Relaxed surfaces of Ca6Cd2As2S5 (R-3m)

Miller indices refer to the conventional cell with roughly a = 4.2 Å, c = 69.9 Å. A slab's termination, or an adsorbate's site, needn't be the most stable one. Unless it was free, the lattice is the bulk crystal's, which may come from another functional.

A (0001) slab (2 As, 6 Ca, 2 Cd and 5 S atoms), relaxed in r2SCAN+rVV10:
15
Lattice="4.1556 0 0 -2.0778 3.5989 0 0 0 36.5485" pbc="T T F"
Cd 0 0 7.676
As 0 2.399 8.489
Ca 2.078 1.2 10.301
S 0 0 11.892
Ca 0 2.399 13.486
S 2.078 1.2 15.082
Ca 0 0 16.678
S 0 2.399 18.274
Ca 2.078 1.2 19.87
S 0 0 21.466
Ca 0 2.399 23.062
S 2.078 1.2 24.657
Ca 0 0 26.247
As 0 2.399 28.059
Cd 2.078 1.2 28.872

A (1 0 -1 10) slab (16 As, 48 Ca, 16 Cd and 40 S atoms), relaxed in r2SCAN+rVV10:
120
Lattice="8.3113 0 0 0 26.2822 0 0 0 27.8285" pbc="T T F"
S 0 5.399 7.725
Ca 1.857 7.205 8.141
Ca 6.455 7.205 8.141
S 4.156 8.906 8.239
Cd 0 19.545 8.194
Cd 4.156 19.537 8.204
As 2.08 21.111 8.332
As 6.231 21.111 8.332
S 0 9.176 8.361
Ca 2.106 10.982 8.678
Ca 6.206 10.982 8.678
S 0 12.904 8.814
S 4.156 12.886 8.831
As 0 16.928 8.801
As 4.156 16.92 8.821
Ca 2.074 14.812 9.066
Ca 6.237 14.812 9.066
Ca 0 23.183 9.129
Ca 4.156 23.185 9.128
S 2.073 25.101 9.569
S 6.238 25.101 9.569
Cd 2.074 18.125 9.894
Cd 6.238 18.125 9.894
Ca 0 0.736 10.045
Ca 4.156 0.712 10.064
S 2.113 2.649 10.323
S 6.198 2.649 10.323
Ca 0 4.579 10.335
Ca 4.156 4.517 10.725
S 2.121 6.596 10.816
S 6.19 6.596 10.816
Cd 2.078 21.075 11.017
Cd 6.233 21.075 11.017
Ca 4.156 8.569 11.092
Ca 0 8.602 11.159
S 2.089 10.562 11.401
S 6.223 10.562 11.401
Ca 0 12.56 11.617
Ca 4.156 12.554 11.671
S 2.079 14.534 11.87
S 6.232 14.534 11.87
As 0 22.505 11.963
As 4.156 22.507 11.962
Ca 0 16.492 12.172
Ca 4.156 16.497 12.162
Ca 2.078 24.611 12.368
Ca 6.233 24.611 12.368
As 2.078 18.584 12.47
As 6.233 18.584 12.47
S 0 0.288 12.819
S 4.156 0.288 12.833
Ca 2.059 2.262 13.095
Ca 6.253 2.262 13.095
Cd 0 20.032 13.196
Cd 4.156 20.034 13.195
S 0 4.258 13.35
S 4.156 4.249 13.434
Ca 2.055 6.219 13.626
Ca 6.257 6.219 13.626
S 0 8.218 13.92
S 4.156 8.208 13.908
Ca 2.101 10.208 14.203
Ca 6.21 10.208 14.203
S 0 12.177 14.394
S 4.156 12.169 14.479
Cd 0 22.675 14.633
Cd 4.156 22.677 14.632
Ca 2.097 14.164 14.733
Ca 6.214 14.164 14.733
S 0 16.139 14.996
S 4.156 16.139 15.009
As 2.077 24.124 15.359
As 6.234 24.124 15.359
Ca 2.078 18.097 15.46
Ca 6.233 18.097 15.46
Ca 0 26.212 15.666
Ca 4.156 26.216 15.656
As 0 20.201 15.867
As 4.156 20.203 15.865
S 2.077 1.892 15.958
S 6.235 1.892 15.958
Ca 0 3.872 16.157
Ca 4.156 3.867 16.211
S 2.067 5.864 16.427
S 6.244 5.864 16.427
Ca 4.156 7.824 16.67
Ca 0 7.858 16.736
Cd 2.077 21.634 16.812
Cd 6.234 21.634 16.812
S 2.034 9.83 17.012
S 6.277 9.83 17.012
Ca 0 11.91 17.104
Ca 4.156 11.848 17.493
S 2.042 13.778 17.506
S 6.269 13.778 17.506
Ca 0 15.714 17.764
Ca 4.156 15.69 17.783
Cd 2.082 24.583 17.935
Cd 6.229 24.583 17.935
S 2.082 17.608 18.259
S 6.229 17.608 18.259
Ca 0 19.524 18.7
Ca 4.156 19.525 18.699
Ca 2.082 1.615 18.762
Ca 6.229 1.615 18.762
S 0 3.541 18.997
S 4.156 3.523 19.014
As 0 25.788 19.007
As 4.156 25.781 19.028
Ca 2.05 5.445 19.15
Ca 6.261 5.445 19.15
S 4.156 7.25 19.467
As 2.075 21.597 19.497
As 6.236 21.597 19.497
S 0 7.52 19.59
Cd 0 23.171 19.625
Cd 4.156 23.163 19.634
Ca 2.299 9.221 19.688
Ca 6.012 9.221 19.688
S 4.156 11.027 20.104

A (1 0 -1 16) slab (8 As, 24 Ca, 8 Cd and 20 S atoms), relaxed in r2SCAN+rVV10 with the first 30 atoms held:
60
Lattice="4.1556 0 0 0 30.2532 0 0 0 24.5786" pbc="T T F"
As 2.078 6.661 10.292
Ca 0 4.546 10.475
Ca 0 0.561 10.643
S 2.078 2.556 10.557
Cd 0 8.225 10.56
S 2.078 28.82 10.728
Ca 0 26.825 10.813
S 2.078 24.83 10.898
Ca 0 22.835 10.984
S 2.078 20.84 11.069
Cd 0 11.182 11.237
S 2.078 16.851 11.239
Ca 0 18.846 11.154
Ca 0 14.86 11.321
As 2.078 12.746 11.505
As 0 8.944 13.074
S 0 4.839 13.339
Ca 2.078 6.83 13.257
Cd 2.078 10.508 13.342
Ca 2.078 2.844 13.424
S 0 0.85 13.51
Ca 2.078 29.108 13.595
S 0 27.113 13.68
Ca 2.078 25.118 13.766
Ca 2.078 21.129 13.936
S 0 23.124 13.851
Cd 2.078 13.465 14.019
S 0 19.134 14.021
Ca 2.078 17.144 14.103
As 0 15.029 14.287
As 0 4.241 7.286
Ca 2.078 2.226 7.731
S 0 0.273 7.831
Cd 2.078 5.572 7.824
S 0 26.615 7.983
Ca 2.078 28.605 7.981
S 0 22.654 8.147
Ca 2.078 24.668 8.15
S 0 18.655 8.318
Ca 2.078 20.704 8.322
Cd 2.078 8.841 8.531
As 0 10.41 8.549
S 0 14.632 8.494
Ca 2.078 16.713 8.484
Ca 2.078 12.683 8.6
Ca 0 9.007 15.978
As 2.078 11.28 16.029
Cd 0 12.849 16.048
Ca 0 4.977 16.095
S 2.078 7.059 16.085
Ca 0 0.986 16.256
S 2.078 3.035 16.261
Ca 0 27.275 16.429
S 2.078 29.289 16.431
Ca 0 23.338 16.598
S 2.078 25.328 16.596
S 2.078 21.417 16.748
Cd 0 16.118 16.754
Ca 0 19.464 16.848
As 2.078 17.45 17.293

A (10-17) slab (8 As, 24 Ca, 8 Cd and 20 S atoms), relaxed in r2SCAN+rVV10 with the first 32 atoms held:
60
Lattice="4.1556 0 0 -2.0778 24.8467 0 0 0 31.0815" pbc="T T F"
Ca 2.078 8.525 12.078
Ca 0 18.754 12.229
S 0 10.433 12.668
S 2.078 20.661 12.819
Cd 0 2.495 12.969
Ca 2.078 12.34 13.258
Ca 0 22.564 13.41
As 2.078 3.878 13.747
S 0 14.248 13.847
As 2.078 24.617 13.947
Ca 0 5.932 14.284
Ca 2.078 16.155 14.437
Cd 2.078 1.154 14.725
S 2.078 7.834 14.876
S 0 18.063 15.026
Ca 0 9.742 15.465
Ca 2.078 19.97 15.616
S 2.078 11.649 16.055
S 0 21.878 16.206
Cd 2.078 3.712 16.356
Ca 0 13.557 16.645
Ca 2.078 23.78 16.797
As 0 5.095 17.134
S 2.078 15.464 17.234
As 2.078 0.987 17.335
Ca 2.078 7.148 17.671
Ca 0 17.372 17.824
Cd 0 2.37 18.113
S 0 9.051 18.263
S 2.078 19.279 18.414
Ca 2.078 10.958 18.852
Ca 0 21.187 19.003
Ca 0 4.019 7.814
S 2.078 5.706 8.11
Ca 0 7.605 8.92
S 2.078 9.413 9.362
Cd 2.078 1.04 9.901
As 0 23.324 9.958
Ca 0 11.303 10.066
As 0 2.685 10.217
S 2.078 13.158 10.531
Ca 2.078 4.708 10.93
Ca 0 15.025 11.209
Cd 2.078 23.95 11.313
S 0 6.641 11.498
S 2.078 16.895 11.673
S 0 12.817 19.409
S 2.078 23.071 19.584
Cd 0 5.762 19.769
Ca 2.078 14.687 19.873
Ca 2.078 0.157 20.152
S 0 16.554 20.551
As 0 2.18 20.864
Ca 2.078 18.409 21.015
As 2.078 6.388 21.123
Cd 2.078 3.825 21.181
S 0 20.299 21.719
Ca 2.078 22.107 22.162
S 0 24.006 22.972
Ca 0 0.846 23.268
